Relaxed point defects in SbScTe3 (R3m)

Each is one defect in a periodic cell, named by the atoms that it adds and removes. Nearby atoms may have rearranged, and its site needn't be the most stable one. Unless it was free, the lattice is the bulk crystal's, which may come from another functional.

Te in place of one Sc atom (Sb10Sc9Te31, charge -5), loosely relaxed in r2SCAN+rVV10:
50
Lattice="10.4979 -3.6366 0 -4.1992 2.4244 -10.2044 0 14.5464 0" pbc="T T T"
Sb -4.179 2.532 -10.164
Sb 0.093 9.679 -10.151
Sb 6.174 5.977 -10.093
Sb -2.105 6.061 -10.06
Sb 4.187 9.662 -10.127
Sb 2.116 13.432 -10.14
Sb 0.112 2.614 -9.97
Sb 3.948 2.715 -9.933
Te 2.111 8.408 -8.631
Te 6.253 8.343 -8.544
Te -2.105 8.507 -8.468
Te -0.025 12.099 -8.52
Te 4.212 12.132 -8.503
Te 6.328 1.148 -8.392
Te -2.082 15.606 -8.404
Te 2.043 1.188 -8.271
Te -0.043 4.933 -8.302
Te 4.279 4.938 -8.202
Te 6.053 10.268 -5.899
Te -1.735 3.88 -5.756
Te 3.936 0.158 -5.648
Te 2.098 3.733 -5.49
Te 6.368 3.78 -5.493
Te 0.107 7.439 -5.497
Te 4.18 7.291 -5.412
Te -2.072 11.022 -5.371
Te 2.093 11.003 -5.445
Te -0.045 14.614 -5.415
Te 6.703 12.514 -4.573
Sc 4.222 2.464 -4.017
Sc 8.486 2.538 -4.017
Sc 0.01 2.489 -3.893
Sc 2.087 6.109 -3.863
Sc 6.318 6.107 -3.869
Sc 8.21 10.018 -3.912
Sc 2.095 13.427 -3.917
Sc 4.081 9.749 -3.836
Sc 0.001 9.784 -3.849
Te 6.331 0.908 -2.931
Te 2.152 1.297 -2.173
Te -0.052 4.853 -2.161
Te 4.174 4.89 -2.202
Te 8.418 4.881 -2.164
Te -0.011 12.226 -2.171
Te 2.059 8.504 -2.137
Te 6.273 8.596 -2.124
Te 4.159 12.164 -2.049
Te 8.6 -2.39 -1.844
Sb 6.306 2.389 -0.502
Sb 2.182 11.095 -0.082

Te in place of one Sc atom (Sb10Sc9Te31, charge -2, atomic moments summing to 0.6 μB), loosely relaxed in r2SCAN+rVV10:
50
Lattice="10.4979 -3.6366 0 -4.1992 2.4244 -10.2044 0 14.5464 0" pbc="T T T"
Sb -0.031 2.49 -10.163
Sb -2.08 6.065 -10.159
Sb 2.125 13.365 -10.189
Sb 4.194 9.64 -10.114
Sb 0.03 9.745 -10.13
Sb -2.049 13.434 -10.079
Te 4.159 4.775 -8.557
Te 2.05 1.233 -8.537
Te 6.271 1.186 -8.511
Te 0.015 4.876 -8.455
Te -2.132 8.464 -8.494
Te 2.07 8.455 -8.505
Te 4.218 12.109 -8.496
Te 6.152 8.263 -8.445
Te -0.006 12.12 -8.432
Te -2.091 15.821 -8.42
Te 6.558 10.351 -5.816
Te 3.982 0.273 -5.608
Te -1.922 3.784 -5.577
Te 2.158 3.713 -5.472
Te 6.332 3.702 -5.476
Te 0.061 7.332 -5.468
Te -2.035 10.869 -5.456
Te 2.128 10.957 -5.49
Te 4.193 7.337 -5.395
Te 0.027 14.565 -5.436
Te 5.731 12.69 -4.588
Sc 8.432 2.419 -3.961
Sc -0.003 2.497 -3.978
Sc 4.326 9.933 -3.977
Sc 4.235 2.53 -3.884
Sc 2.116 6.123 -3.893
Sc 6.311 6.101 -3.915
Sc 0.071 9.71 -3.887
Sc 2.152 13.353 -3.929
Sc 8.52 9.641 -3.845
Te 6.31 1.188 -2.177
Te 2.116 1.255 -2.176
Te 0.01 4.83 -2.154
Te 8.429 4.873 -2.168
Te 8.449 -2.477 -2.117
Te 4.219 4.908 -2.121
Te 2.141 8.525 -2.142
Te 6.318 8.528 -2.131
Te 0.066 12.114 -2.122
Te 4.015 12.078 -1.856
Sb 10.464 -3.581 -0.08
Sb 6.299 3.498 -0.124
Sb 8.393 -0.006 -0.047
Sb 0.003 7.269 -0.025

Te in place of one Sc atom (Sb10Sc9Te31, charge -4, atomic moments summing to 0.6 μB), loosely relaxed in r2SCAN+rVV10:
50
Lattice="10.4979 -3.6366 0 -4.1992 2.4244 -10.2044 0 14.5464 0" pbc="T T T"
Sb 6.242 6.029 -10.152
Sb 0.096 9.663 -10.169
Sb -4.154 2.496 -10.146
Sb -2.112 6.072 -10.081
Sb 4.189 9.664 -10.133
Sb 2.116 13.408 -10.14
Sb 4.023 2.61 -9.99
Sb 0.167 2.659 -9.967
Te 2.11 8.412 -8.616
Te 6.256 8.361 -8.534
Te -2.115 8.511 -8.474
Te -0.03 12.08 -8.526
Te 4.207 12.122 -8.494
Te 6.262 1.189 -8.427
Te -2.017 15.611 -8.426
Te 2.077 1.196 -8.291
Te 4.235 4.923 -8.308
Te -0.125 4.928 -8.23
Te 6.116 10.363 -5.919
Te -1.852 3.793 -5.758
Te 4 0.137 -5.618
Te 2.068 3.735 -5.512
Te 6.329 3.782 -5.537
Te 0.081 7.41 -5.495
Te 2.085 10.995 -5.459
Te 4.166 7.283 -5.42
Te -2.078 11.012 -5.385
Te -0.029 14.606 -5.43
Te 6.724 12.54 -4.434
Sc 4.196 2.462 -4.036
Sc 8.436 2.516 -4.044
Sc 0.011 2.467 -3.902
Sc 2.078 6.093 -3.869
Sc 6.308 6.111 -3.888
Sc 4.102 9.75 -3.876
Sc -0.008 9.774 -3.861
Sc 8.249 9.99 -3.908
Sc 2.103 13.416 -3.916
Te 6.316 1.002 -2.779
Te 2.144 1.289 -2.17
Te -0.076 4.853 -2.169
Te 4.181 4.861 -2.196
Te 8.401 4.868 -2.17
Te 2.068 8.499 -2.155
Te -0.017 12.228 -2.175
Te 6.275 8.591 -2.136
Te 4.151 12.144 -2.055
Te 8.633 -2.413 -1.823
Sb 6.319 2.606 -0.303
Sb 2.197 11.075 -0.086

Te in place of one Sc atom (Sb10Sc9Te31, charge -6, atomic moments summing to 0.6 μB), loosely relaxed in r2SCAN+rVV10:
50
Lattice="10.4979 -3.6366 0 -4.1992 2.4244 -10.2044 0 14.5464 0" pbc="T T T"
Sb -4.167 2.543 -10.127
Sb 6.151 5.962 -10.099
Sb 0.093 9.695 -10.147
Sb 4.201 9.669 -10.129
Sb 2.134 13.476 -10.145
Sb 0.147 2.774 -9.979
Sb 3.976 2.75 -9.967
Sb -2.1 6.078 -10.013
Te 2.118 8.392 -8.656
Te 6.263 8.328 -8.572
Te -2.122 8.531 -8.458
Te -0.012 12.116 -8.524
Te 4.214 12.13 -8.498
Te 6.324 1.123 -8.343
Te 2.023 1.237 -8.308
Te -0.086 5.072 -8.284
Te -2.121 15.616 -8.349
Te 4.267 4.944 -8.194
Te 5.955 10.153 -5.885
Te 3.927 0.153 -5.645
Te -1.729 3.798 -5.642
Te 2.097 3.737 -5.512
Te 6.381 3.767 -5.499
Te 0.115 7.452 -5.5
Te 4.171 7.251 -5.406
Te -2.07 11.006 -5.365
Te 2.092 10.999 -5.434
Te -0.044 14.593 -5.401
Te 6.684 12.419 -4.652
Sc 4.217 2.467 -4.028
Sc 8.506 2.508 -4.035
Sc 0.049 2.479 -3.88
Sc 2.084 6.11 -3.858
Sc 6.317 6.081 -3.865
Sc 8.189 10.005 -3.927
Sc 2.102 13.424 -3.908
Sc 4.083 9.75 -3.81
Sc 0.012 9.783 -3.84
Te 6.339 0.893 -2.999
Te 2.174 1.297 -2.169
Te -0.059 4.856 -2.178
Te 4.17 4.882 -2.197
Te 8.425 4.872 -2.175
Te -0.006 12.226 -2.17
Te 2.052 8.497 -2.123
Te 6.275 8.583 -2.121
Te 4.175 12.188 -2.037
Te 8.595 -2.39 -1.859
Sb 6.321 2.336 -0.614
Sb 2.202 11.158 -0.063

Sc in place of one Te atom (Sb10Sc11Te29, charge +1), relaxed in r2SCAN+rVV10:
50
Lattice="10.4979 -3.6366 0 -4.1992 2.4244 -10.2044 0 14.5464 0" pbc="T T T"
Sb 3.987 2.314 -9.894
Sb 0.296 2.345 -9.737
Sb 2.171 13.581 -9.674
Te 6.291 1.228 -8.583
Te 4.189 4.839 -8.576
Te -0.076 4.892 -8.56
Te 6.291 8.445 -8.625
Te -2.113 8.475 -8.617
Te 2.091 8.456 -8.598
Te -2.126 15.744 -8.556
Te 4.257 12.042 -8.519
Te 0.001 12.094 -8.521
Sc 2.098 1.191 -7.333
Te 2.084 3.58 -5.652
Te 4.171 0.027 -5.619
Te 0.076 14.553 -5.626
Te -2.113 3.626 -5.547
Te 6.277 3.671 -5.534
Te -0.043 7.298 -5.547
Te 4.166 7.304 -5.536
Te -2.098 10.94 -5.542
Te 2.107 10.923 -5.525
Te 6.32 10.912 -5.546
Sc 6.346 -1.245 -3.968
Sc 4.225 2.435 -3.966
Sc 8.36 2.406 -3.989
Sc 2.039 6.087 -4.021
Sc 6.279 6.128 -3.993
Sc -0.017 9.707 -4.009
Sc 4.219 9.728 -3.965
Sc 8.373 9.703 -3.985
Sc -0.027 2.417 -3.944
Sc 2.143 13.29 -3.927
Te -0.011 4.822 -2.267
Te 4.163 4.85 -2.254
Te 8.401 -2.454 -2.226
Te 2.074 1.214 -2.232
Te 6.238 1.16 -2.221
Te 8.349 4.829 -2.218
Te 2.084 8.466 -2.236
Te 6.3 8.51 -2.212
Te -0.003 12.121 -2.207
Te 4.233 12.145 -2.209
Sb 0.025 0.04 -0.092
Sb 6.299 3.611 -0.078
Sb 2.095 3.666 -0.145
Sb 0.024 7.284 -0.116
Sb 4.23 7.309 -0.071
Sb 8.391 7.275 -0.09
Sb 2.184 10.966 -0.084

Sc in place of one Te atom (Sb10Sc11Te29, charge +3), relaxed in r2SCAN+rVV10:
50
Lattice="10.4979 -3.6366 0 -4.1992 2.4244 -10.2044 0 14.5464 0" pbc="T T T"
Sb 0.21 2.267 -9.91
Sb 3.981 2.314 -9.861
Te -0.069 4.777 -8.551
Te -0.019 12.068 -8.596
Te 4.146 12.07 -8.59
Te 6.276 1.205 -8.538
Te 4.189 4.815 -8.526
Te -2.128 8.428 -8.55
Te 2.071 8.415 -8.523
Te 6.277 8.424 -8.549
Te -2.155 15.752 -8.547
Sc 2.168 1.391 -7.125
Te 0.096 14.63 -5.674
Te 4.169 0.07 -5.615
Te 6.298 10.972 -5.558
Te 6.313 3.638 -5.505
Te -2.082 3.656 -5.503
Te 2.138 3.667 -5.547
Te -0.023 7.299 -5.518
Te 4.191 7.314 -5.491
Te 2.075 10.948 -5.548
Te -2.13 10.993 -5.513
Sc 6.352 -1.215 -3.969
Sc 6.284 6.045 -4.004
Sc -0.033 9.732 -3.99
Sc 4.175 9.777 -3.994
Sc 8.389 9.776 -4.003
Sc -0.005 2.444 -3.904
Sc 4.266 2.44 -3.875
Sc 8.404 2.412 -3.942
Sc 2.06 6.178 -3.924
Sc 2.094 13.303 -3.95
Te 8.428 -2.393 -2.218
Te 6.265 1.15 -2.151
Te 2.13 1.201 -2.176
Te 0.032 4.829 -2.198
Te 4.206 4.881 -2.202
Te 8.352 4.853 -2.172
Te 2.077 8.528 -2.186
Te 6.314 8.599 -2.161
Te -0.026 12.167 -2.213
Te 4.184 12.179 -2.228
Sb 2.048 3.606 -0.094
Sb 0.023 7.262 -0.057
Sb 6.268 10.692 -0.099
Sb 10.472 -3.619 -0.047
Sb 6.278 3.575 -0.006
Sb 4.155 7.182 0
Sb 8.394 7.166 -0.027
Sb 2.093 10.956 -0.044

Sc in place of one Te atom (Sb10Sc11Te29, charge +5), relaxed in r2SCAN+rVV10:
50
Lattice="10.4979 -3.6366 0 -4.1992 2.4244 -10.2044 0 14.5464 0" pbc="T T T"
Sb 4.252 9.711 -10.199
Te 1.937 1.247 -8.667
Te 4.177 4.854 -8.634
Te 0.216 4.952 -8.599
Te -2.047 8.391 -8.62
Te 2.143 8.468 -8.596
Te -0.026 12.031 -8.6
Te 5.85 1.258 -8.498
Te 6.299 8.395 -8.532
Te 4.147 12.121 -8.514
Te -2.133 15.56 -8.514
Sc -2.203 3.752 -8.08
Te 6.433 3.744 -5.662
Te 2.164 10.841 -5.686
Te 0.044 7.298 -5.578
Te 4.203 7.259 -5.587
Te 6.337 10.936 -5.564
Te -2.056 10.956 -5.608
Te 2.091 3.578 -5.5
Te 0.078 14.578 -5.479
Te 4.104 -0.003 -5.416
Te -2.188 3.695 -5.355
Sc 4.397 2.537 -4.217
Sc 6.354 6.145 -4.072
Sc 0.043 9.739 -4.074
Sc 2.071 13.104 -4.085
Sc -0.066 2.441 -4.038
Sc 8.457 2.589 -3.966
Sc 2.104 6.036 -4.041
Sc 4.256 9.651 -4.047
Sc 8.432 9.711 -4.011
Sc 6.149 -1.3 -3.918
Te 6.266 1.266 -2.255
Te 4.187 4.761 -2.262
Te 8.418 -2.414 -2.202
Te 0.009 4.798 -2.216
Te 8.44 4.925 -2.215
Te 2.115 8.493 -2.244
Te 6.318 8.467 -2.222
Te 0.038 12.121 -2.219
Te 4.126 12.065 -2.181
Sb 8.254 0.141 -0.248
Sb 2.24 3.763 -0.171
Sb 6.504 3.775 -0.231
Sb 2.053 10.653 -0.174
Sb 4.159 -0.059 -0.134
Sb 4.325 7.289 -0.104
Sb 6.25 10.879 -0.064
Sb 0.039 7.249 -0.028
Sb 10.337 10.91 -0.02

Sc in place of one Te atom (Sb10Sc11Te29, charge -1), loosely relaxed in r2SCAN+rVV10:
50
Lattice="10.4979 -3.6366 0 -4.1992 2.4244 -10.2044 0 14.5464 0" pbc="T T T"
Sb 2.006 5.917 -10.118
Te -1.914 15.879 -8.814
Te 6.407 1.2 -8.739
Te 2.041 1.289 -8.686
Te 4.255 12.084 -8.701
Sb 0.112 4.638 -8.553
Te 4.247 4.786 -8.571
Te 6.313 8.404 -8.591
Te -2.022 8.467 -8.627
Te 2.169 8.499 -8.597
Te 0.05 12.151 -8.573
Sc 6.435 -1.257 -7.112
Te 2.215 3.653 -5.579
Te 6.405 3.682 -5.616
Te 0.07 7.26 -5.617
Te 4.268 7.318 -5.558
Te 2.194 10.937 -5.587
Te -2.006 10.954 -5.607
Te 0.102 14.559 -5.581
Te 4.34 0 -5.532
Te -2.024 3.611 -5.541
Te 6.39 10.939 -5.509
Sc 0.074 9.666 -4.076
Sc 0.179 2.404 -3.99
Sc 4.351 2.514 -4.022
Sc 8.473 2.475 -3.989
Sc 2.136 6.071 -4.023
Sc 6.399 6.111 -4.045
Sc 4.209 9.712 -3.966
Sc 8.542 9.679 -4.005
Sc 2.16 13.304 -3.998
Sc 6.352 -1.194 -3.76
Te 2.241 1.212 -2.323
Te 6.4 1.274 -2.252
Te 0.059 4.863 -2.297
Te 4.291 4.879 -2.255
Te 8.495 4.904 -2.292
Te 6.398 8.506 -2.276
Te 0.099 12.083 -2.268
Te 8.496 -2.438 -2.244
Te 2.155 8.495 -2.227
Te 4.242 12.111 -2.196
Sb 0.24 0.024 -0.297
Sb 8.292 -0.001 -0.072
Sb 0.061 7.167 -0.101
Sb 8.45 7.177 -0.114
Sb 6.315 11.096 -0.05
Sb 2.527 3.518 -0.014
Sb 4.302 7.303 -0.049
Sb 2.121 10.874 -0.005

Sc in place of one Te atom (Sb10Sc11Te29, charge -3), loosely relaxed in r2SCAN+rVV10:
50
Lattice="10.4979 -3.6366 0 -4.1992 2.4244 -10.2044 0 14.5464 0" pbc="T T T"
Sb 4.289 2.474 -10.197
Sb 0.082 2.878 -10.157
Sb -3.998 2.658 -10.14
Sb 1.931 6.017 -10.072
Te -2.028 8.405 -8.781
Te 6.602 1.475 -8.717
Te 2.158 1.233 -8.599
Te 4.26 4.858 -8.558
Te 2.097 8.517 -8.597
Te 6.3 8.466 -8.634
Te 0.015 12.159 -8.642
Te -1.882 15.754 -8.577
Te 3.965 11.934 -8.495
Sb -0.099 4.993 -8.434
Sc 6.28 -1.122 -7.264
Te -2.067 3.69 -5.563
Te 2.164 3.737 -5.585
Te 6.385 3.717 -5.609
Te 0.055 7.391 -5.566
Te 4.223 7.395 -5.595
Te -2.074 11.013 -5.595
Te 6.344 11.005 -5.567
Te 0.056 14.625 -5.568
Te 4.285 0.08 -5.531
Te 2.107 11.004 -5.518
Sc 0.14 2.463 -3.977
Sc 8.466 2.542 -4.005
Sc 4.287 2.579 -4.016
Sc 2.152 6.124 -4.013
Sc 6.305 6.136 -4.031
Sc -0.033 9.804 -3.997
Sc 4.194 9.796 -3.996
Sc 8.484 9.755 -3.997
Sc 2.134 13.408 -3.966
Sc 6.348 -1.154 -3.896
Te 2.233 1.286 -2.378
Te 0.025 4.917 -2.308
Te 4.245 4.944 -2.283
Te 8.405 4.934 -2.28
Te 6.353 8.586 -2.309
Te 8.495 -2.367 -2.236
Te 6.363 1.301 -2.25
Te 2.131 8.575 -2.235
Te 0.046 12.197 -2.231
Te 4.244 12.167 -2.23
Sb 0.104 7.194 -0.074
Sb 8.431 7.24 -0.116
Sb 4.181 7.261 -0.082
Sb 2.134 10.939 -0.099
Sb 6.349 11.014 -0.067

Sc in place of one Te atom (Sb10Sc11Te29, charge +2, atomic moments summing to 0.6 μB), relaxed in r2SCAN+rVV10:
50
Lattice="10.4979 -3.6366 0 -4.1992 2.4244 -10.2044 0 14.5464 0" pbc="T T T"
Sb 0.24 2.221 -9.757
Sb 3.975 2.26 -9.776
Te -2.119 8.426 -8.55
Te 6.276 8.413 -8.556
Te -0.011 12.073 -8.595
Te 4.169 12.055 -8.596
Te 6.312 1.182 -8.513
Te -0.049 4.783 -8.523
Te 4.186 4.805 -8.51
Te 2.074 8.397 -8.535
Te -2.191 15.721 -8.521
Sc 2.134 1.437 -7.182
Te 0.079 14.64 -5.675
Te 4.16 0.067 -5.638
Te 2.067 10.961 -5.554
Te 6.275 10.978 -5.562
Te -2.086 3.661 -5.528
Te 2.132 3.688 -5.543
Te 6.31 3.651 -5.51
Te -0.021 7.314 -5.519
Te 4.188 7.327 -5.484
Te -2.13 11 -5.515
Sc 6.348 -1.196 -3.973
Sc 6.283 6.05 -4.004
Sc -0.031 9.74 -3.992
Sc 4.162 9.79 -3.988
Sc 8.377 9.794 -4.011
Sc 2.095 13.324 -3.96
Sc -0.009 2.449 -3.908
Sc 4.262 2.418 -3.893
Sc 8.403 2.399 -3.94
Sc 2.053 6.179 -3.921
Te 8.414 -2.388 -2.236
Te 2.1 1.227 -2.212
Te 6.276 1.166 -2.178
Te 0.019 4.833 -2.202
Te 4.211 4.872 -2.21
Te 8.362 4.859 -2.185
Te 2.082 8.531 -2.181
Te 6.318 8.617 -2.166
Te -0.025 12.18 -2.221
Te 4.183 12.187 -2.229
Sb 0.002 0.012 -0.064
Sb 2.056 3.574 -0.091
Sb 0.012 7.236 -0.057
Sb 6.298 10.709 -0.08
Sb 2.104 10.95 -0.059
Sb 6.287 3.541 -0.029
Sb 4.162 7.18 -0.01
Sb 8.397 7.158 -0.03

Sc in place of one Te atom (Sb10Sc11Te29, charge +4, atomic moments summing to 0.5 μB), relaxed in r2SCAN+rVV10:
50
Lattice="10.4979 -3.6366 0 -4.1992 2.4244 -10.2044 0 14.5464 0" pbc="T T T"
Sb 4.263 9.749 -10.191
Te 1.913 1.248 -8.673
Te 4.156 4.867 -8.634
Te 0.205 4.961 -8.574
Te -2.062 8.394 -8.619
Te 2.148 8.475 -8.594
Te -0.012 12.02 -8.601
Te 6.302 8.393 -8.534
Te 4.195 12.157 -8.537
Te -2.108 15.472 -8.472
Te 5.863 1.357 -8.445
Sc -2.237 3.693 -8.221
Te 2.163 10.838 -5.664
Te 6.424 3.745 -5.65
Te 0.036 7.298 -5.572
Te 4.205 7.257 -5.577
Te 6.33 10.927 -5.553
Te -2.049 10.95 -5.592
Te 2.09 3.575 -5.511
Te 0.087 14.575 -5.467
Te 4.116 -0.017 -5.446
Te -2.189 3.709 -5.435
Sc 4.387 2.525 -4.212
Sc -0.095 2.464 -4.058
Sc 6.351 6.143 -4.055
Sc 0.049 9.73 -4.061
Sc 2.09 13.108 -4.075
Sc 8.449 2.569 -3.968
Sc 2.1 6.027 -4.035
Sc 4.251 9.648 -4.026
Sc 8.431 9.707 -4.004
Sc 6.175 -1.281 -3.939
Te 4.17 4.745 -2.269
Te 8.444 -2.413 -2.199
Te 6.242 1.255 -2.25
Te 0.005 4.792 -2.22
Te 8.434 4.921 -2.219
Te 2.112 8.475 -2.24
Te 6.322 8.469 -2.22
Te 0.045 12.144 -2.204
Te 4.144 12.087 -2.181
Sb 8.225 0.112 -0.212
Sb 2.207 3.677 -0.152
Sb 6.49 3.785 -0.23
Sb 2.073 10.67 -0.164
Sb 10.468 -3.587 -0.06
Sb 4.063 0.005 -0.147
Sb 4.305 7.261 -0.097
Sb 6.279 10.895 -0.054
Sb 0.041 7.236 -0.032

Sc in place of one Te atom (Sb10Sc11Te29, charge -2, atomic moments summing to 0.6 μB), loosely relaxed in r2SCAN+rVV10:
50
Lattice="10.4979 -3.6366 0 -4.1992 2.4244 -10.2044 0 14.5464 0" pbc="T T T"
Sb 4.266 2.477 -10.203
Sb 0.117 2.871 -10.142
Sb 1.943 6.03 -10.05
Te 6.593 1.373 -8.804
Te -2.039 8.402 -8.751
Te 2.148 1.241 -8.571
Te 2.098 8.532 -8.568
Te 6.297 8.467 -8.621
Te 4.117 12.066 -8.62
Te 0.005 12.156 -8.623
Te -1.949 15.789 -8.641
Te 4.278 4.841 -8.538
Sb -0.083 5.003 -8.424
Sc 6.326 -1.093 -7.164
Te 2.169 3.716 -5.564
Te 6.381 3.713 -5.592
Te 0.059 7.377 -5.572
Te 4.221 7.394 -5.593
Te -2.079 11.015 -5.606
Te 2.132 11.011 -5.571
Te 6.352 11.014 -5.557
Te 0.045 14.637 -5.573
Te 4.274 0.109 -5.529
Te -2.052 3.711 -5.532
Sc 0.132 2.466 -3.964
Sc 4.3 2.594 -3.989
Sc 8.477 2.561 -3.984
Sc 2.155 6.116 -4.008
Sc 6.304 6.142 -4.023
Sc 8.478 9.741 -4.007
Sc -0.016 9.797 -4.038
Sc 4.192 9.791 -4.001
Sc 2.109 13.396 -3.986
Sc 6.331 -1.139 -3.859
Te 2.203 1.264 -2.311
Te 0.026 4.919 -2.285
Te 4.239 4.947 -2.267
Te 8.425 4.958 -2.276
Te 6.349 8.591 -2.299
Te 8.484 -2.374 -2.23
Te 6.366 1.315 -2.225
Te 2.128 8.573 -2.239
Te 0.043 12.167 -2.246
Te 4.225 12.17 -2.229
Sb 0.195 0.18 -0.129
Sb 0.1 7.176 -0.055
Sb 4.173 7.243 -0.065
Sb 8.417 7.21 -0.119
Sb 2.117 10.874 -0.106
Sb 6.295 11.041 -0.084

Te in place of one Sb atom (Sb18Sc19Te58, charge +1), relaxed in r2SCAN+rVV10:
95
Lattice="-4.1992 9.6976 -10.2044 -14.6971 3.6366 0 -4.1992 12.122 10.2044" pbc="T T T"
Te -18.885 13.346 -10.097
Te -16.798 12.103 -8.467
Te -12.616 12.117 -8.498
Te -8.421 12.119 -8.494
Te -8.36 7.29 -5.549
Te -4.188 7.274 -5.512
Te -14.713 10.922 -5.546
Te -10.49 10.913 -5.518
Te -6.289 10.915 -5.519
Te -16.791 14.548 -5.515
Te -12.59 14.554 -5.515
Te -8.392 14.552 -5.505
Te -18.896 18.159 -5.545
Sc -10.483 6.072 -3.977
Sc -6.269 6.065 -3.961
Sc -16.785 9.698 -3.962
Sc -12.594 9.707 -3.977
Sc -8.377 9.719 -3.966
Sc -4.184 9.704 -3.96
Sc -14.686 13.345 -3.967
Sc -10.49 13.341 -3.963
Sc -6.289 13.334 -3.965
Sc -16.779 16.975 -3.968
Sc -12.59 16.978 -3.957
Sc -8.386 16.974 -3.952
Te -8.417 4.849 -2.182
Te -4.201 4.836 -2.16
Te -14.708 8.484 -2.181
Te -10.514 8.469 -2.188
Te -6.312 8.477 -2.18
Te -16.807 12.115 -2.181
Te -12.611 12.112 -2.182
Te -8.411 12.118 -2.176
Te -18.907 15.757 -2.18
Te -14.71 15.752 -2.174
Te -10.507 15.764 -2.16
Te -6.305 15.758 -2.171
Te -16.811 19.385 -2.178
Te -12.611 19.388 -2.165
Te -8.41 19.413 -2.146
Sb -6.29 3.647 0.022
Sb -10.469 3.653 0.003
Sb -2.115 3.663 0.004
Sb -12.564 7.295 -0.002
Sb -8.377 7.291 0.019
Sb -4.196 7.293 0.014
Sb -14.69 10.922 0.002
Sb -10.48 10.92 0.011
Sb -6.288 10.916 0.012
Sb -16.792 14.545 0.004
Sb -12.595 14.537 0.008
Sb -8.386 14.535 0.015
Sb -18.884 18.17 0.008
Sb -14.699 18.179 0.008
Sb -10.503 18.164 0.018
Sb -20.987 21.792 -0.002
Sb -16.805 21.821 0.004
Sb -12.619 21.818 0.022
Te -14.715 6.084 1.744
Te -10.502 6.06 1.703
Te -6.318 6.063 1.71
Te -16.815 9.7 1.701
Te -12.611 9.694 1.698
Te -8.407 9.697 1.712
Te -4.215 9.694 1.71
Te -14.718 13.325 1.702
Te -10.51 13.319 1.707
Te -6.309 13.319 1.708
Te -12.625 16.944 1.704
Te -8.412 16.948 1.704
Te -16.814 16.953 1.704
Te -18.919 20.587 1.703
Te -14.739 20.595 1.707
Te -10.57 20.568 1.778
Te -10.488 8.487 4.686
Te -6.286 8.491 4.706
Te -16.792 12.121 4.697
Te -12.587 12.117 4.689
Te -8.387 12.128 4.705
Te -18.891 15.76 4.698
Te -14.689 15.766 4.691
Te -10.487 15.756 4.702
Te -6.299 15.752 4.699
Te -16.794 19.394 4.689
Sc -14.681 10.907 6.233
Sc -10.485 10.907 6.247
Sc -16.786 14.55 6.243
Sc -12.59 14.544 6.241
Sc -18.892 18.188 6.246
Sc -6.289 10.913 6.253
Sc -8.389 14.55 6.256
Te -14.707 13.323 8.025
Te -10.501 13.321 8.044
Te -16.815 16.962 8.035
Te -6.289 13.311 8.065

Sb in place of one Te atom (Sb20Sc19Te56, charge -1), relaxed in r2SCAN+rVV10:
95
Lattice="-4.1992 9.6976 -10.2044 -14.6971 3.6366 0 -4.1992 12.122 10.2044" pbc="T T T"
Sb -18.892 13.349 -10.179
Te -16.819 12.115 -8.485
Te -12.606 12.126 -8.487
Te -8.415 12.125 -8.488
Te -8.387 7.279 -5.486
Te -4.187 7.286 -5.487
Te -14.691 10.918 -5.479
Te -10.492 10.909 -5.5
Te -6.285 10.914 -5.49
Te -12.588 14.546 -5.501
Te -16.794 14.552 -5.491
Te -8.38 14.562 -5.502
Te -18.881 18.183 -5.477
Sc -10.483 6.075 -3.938
Sc -6.274 6.069 -3.932
Sc -16.788 9.71 -3.926
Sc -12.582 9.714 -3.935
Sc -8.379 9.713 -3.932
Sc -4.177 9.711 -3.921
Sc -10.472 13.34 -3.948
Sc -6.286 13.334 -3.931
Sc -14.684 13.353 -3.935
Sc -16.773 16.97 -3.925
Sc -12.595 16.966 -3.94
Sc -8.387 16.978 -3.934
Te -8.408 4.845 -2.16
Te -4.207 4.818 -2.18
Te -14.704 8.486 -2.15
Te -10.506 8.484 -2.157
Te -6.309 8.48 -2.155
Te -12.608 12.124 -2.156
Te -8.433 12.136 -2.184
Te -14.676 15.772 -2.174
Te -10.504 15.761 -2.159
Te -6.304 15.756 -2.155
Te -16.803 19.394 -2.151
Te -12.603 19.399 -2.158
Te -8.405 19.394 -2.158
Te -16.797 12.122 -2.149
Te -18.901 15.762 -2.148
Sb -10.482 3.647 0.031
Sb -6.27 3.668 0.014
Sb -2.102 3.673 0.02
Sb -12.584 7.284 0.029
Sb -8.371 7.288 0.03
Sb -14.687 10.922 0.034
Sb -10.456 10.917 0.017
Sb -12.611 14.542 0.015
Sb -8.378 14.519 0.016
Sb -18.888 18.175 0.035
Sb -14.703 18.161 0.016
Sb -10.492 18.177 0.019
Sb -20.986 21.821 0.028
Sb -16.786 21.832 0.027
Sb -12.593 21.826 0.023
Sb -4.185 7.396 0.142
Sb -6.186 10.853 0.145
Sb -16.882 14.495 0.152
Te -14.721 6.06 1.716
Te -10.513 6.055 1.722
Te -6.319 6.058 1.734
Te -16.805 9.697 1.739
Te -12.598 9.69 1.717
Te -8.408 9.678 1.735
Te -14.709 13.312 1.743
Te -10.514 13.319 1.711
Te -6.308 13.327 1.737
Te -16.824 16.97 1.745
Te -12.62 16.954 1.714
Te -8.416 16.951 1.712
Te -18.915 20.601 1.725
Te -14.722 20.593 1.712
Te -10.519 20.599 1.717
Sb -4.205 9.69 1.928
Te -10.494 8.493 4.709
Te -6.281 8.491 4.711
Te -16.78 12.129 4.714
Te -12.585 12.124 4.714
Te -8.385 12.127 4.709
Te -18.881 15.77 4.716
Te -14.688 15.766 4.714
Te -10.497 15.764 4.699
Te -6.28 15.772 4.708
Te -16.789 19.411 4.718
Sc -14.677 10.912 6.27
Sc -10.478 10.914 6.263
Sc -6.288 10.917 6.266
Sc -16.779 14.557 6.273
Sc -12.579 14.555 6.262
Sc -8.384 14.572 6.261
Sc -18.883 18.2 6.271
Te -14.704 13.335 8.044
Te -10.509 13.324 8.041
Te -6.307 13.328 8.041
Te -16.806 16.969 8.045
